Relaxed crystal structures

Ta3ReTc2 (P-3m1), relaxed in r2SCAN:
{"group": "P-3m1", "cell": {"a": 4.492, "c": 5.505}, "sites": [["Re", "1a", 0, 0, 0], ["Tc", "2d", "1/3", "2/3", 0.6661], ["Ta", "1b", 0, 0, 0.5], ["Ta", "2d", "1/3", "2/3", 0.1674]]}

Ta3ReTc2 (P4/mmm), relaxed in r2SCAN:
{"group": "P4/mmm", "cell": {"a": 3.176, "c": 9.535}, "sites": [["Re", "1a", 0, 0, 0], ["Tc", "2g", 0, 0, 0.334], ["Ta", "2h", 0.5, 0.5, 0.1674], ["Ta", "1d", 0.5, 0.5, 0.5]]}

Ta3ReTc2 (Cmmm), relaxed in r2SCAN:
{"group": "Cmmm", "cell": {"a": 13.479, "b": 4.494, "c": 3.176}, "sites": [["Re", "2a", 0, 0, 0], ["Tc", "4g", 0.3332, 0, 0], ["Ta", "4h", 0.1669, 0, 0.5], ["Ta", "2c", 0.5, 0, 0.5]]}
